Relaxed point defects in BaGaBO3F2 (P63/m)

Each is one defect in a periodic cell, named by the atoms that it adds and removes. Nearby atoms may have rearranged, and its site needn't be the most stable one. Unless it was free, the lattice is the bulk crystal's, which may come from another functional.

One Ga vacancy (B14Ba14F28Ga13O42, net moment 3 μB), relaxed in r2SCAN:
111
Lattice="-2.4471 4.2385 9.5788 7.3413 -4.2385 9.5788 19.5767 0 9.5788" pbc="T T T"
O 1.689 0.254 2.401
Ba 4.909 -0.026 4.831
F 2.492 1.378 5.25
B 7.345 -1.42 7.184
O 5.973 -1.341 7.157
O 10.862 -1.301 7.199
O 3.237 -0.298 7.206
O 8.097 -0.268 7.161
O 13.003 -0.271 7.186
Ga 2.473 1.39 7.225
O 0.628 1.593 7.223
O 5.496 1.586 7.181
B 0.012 2.821 7.192
O -1.358 2.91 7.218
F 7.346 1.454 9.137
F 9.824 -2.838 9.155
F 2.474 1.397 9.168
Ba 14.66 -0.006 9.535
Ba 7.362 -4.094 9.587
Ba 5.016 -0.104 9.59
Ba 9.657 -0.052 9.591
F 7.343 -1.414 9.78
F 12.253 -1.432 10.039
F 0.018 2.82 10.04
F 4.909 2.845 10.04
B 9.827 -2.904 11.976
O 11.192 -2.929 11.975
B 14.684 -2.828 11.978
O 9.355 -1.616 11.978
O 14.124 -1.576 11.976
O 18.978 -1.577 11.975
Ga 17.13 -1.464 11.977
Ga 12.282 -1.39 11.976
O 16.343 0.249 11.976
O 11.452 0.265 11.973
O 6.513 0.424 11.979
O 3.833 1.302 11.978
O 8.726 1.329 11.98
O 13.598 1.29 11.975
B 2.464 1.407 11.978
B 12.228 1.399 11.974
B 17.049 1.417 11.979
B 7.391 1.478 11.98
O 1.871 2.648 11.981
O 6.731 2.672 11.978
Ga 0.016 2.784 11.979
Ga 4.853 2.847 11.977
F 12.247 -1.432 13.912
F 17.11 -1.41 13.914
F 22.036 -1.418 13.921
F 4.907 2.845 13.912
F 9.788 2.84 13.919
F 7.347 -1.423 14.17
Ba 17.141 -4.215 14.411
Ba 5.019 -0.096 14.37
Ba 9.658 -0.071 14.364
Ba 14.666 0.002 14.406
Ba 19.599 0.145 14.377
F 14.681 -2.81 14.797
F 19.574 -2.822 14.816
F 2.441 1.391 14.788
F 7.366 1.449 14.801
F 12.228 1.408 14.802
F 17.093 1.399 14.83
Ga 24.472 -2.85 16.731
O 22.622 -2.664 16.744
Ga 12.221 1.408 16.744
O 5.516 1.592 16.745
Ga 14.684 -2.814 16.753
Ga 19.569 -2.815 16.767
O 17.72 -2.642 16.762
B 12.235 -1.418 16.766
B 17.131 -1.405 16.765
B 22.03 -1.425 16.767
O 10.867 -1.32 16.778
O 15.76 -1.303 16.752
O 20.663 -1.313 16.774
O 8.113 -0.271 16.779
O 13.003 -0.28 16.759
O 17.903 -0.27 16.782
Ga 7.356 1.418 16.767
Ga 17.126 1.417 16.804
O 10.376 1.595 16.765
O 15.276 1.58 16.789
B 9.784 2.833 16.77
B 14.682 2.818 16.769
O 13.311 2.916 16.757
F 24.438 -2.853 18.706
F 19.572 -2.822 18.718
F 12.231 1.407 18.707
F 17.119 1.405 18.748
Ba 9.805 -0.02 19.123
Ba 14.683 0.021 19.128
Ba 19.582 -0.004 19.144
F 17.122 -1.405 19.614
F 22.021 -1.434 19.614
F 14.655 2.822 19.619
O 25.741 -3.056 21.56
O 18.993 -1.595 21.553
O 23.853 -1.591 21.558
Ga 17.156 -1.383 21.556
Ga 21.985 -1.41 21.556
O 11.434 0.298 21.555
O 16.345 0.29 21.557
O 21.25 0.285 21.554
O 13.602 1.271 21.558
O 18.491 1.299 21.558
B 17.124 1.423 21.555
F 22.015 -1.432 23.497
Ba 19.568 -0.001 23.964
O 22.8 -0.292 26.339
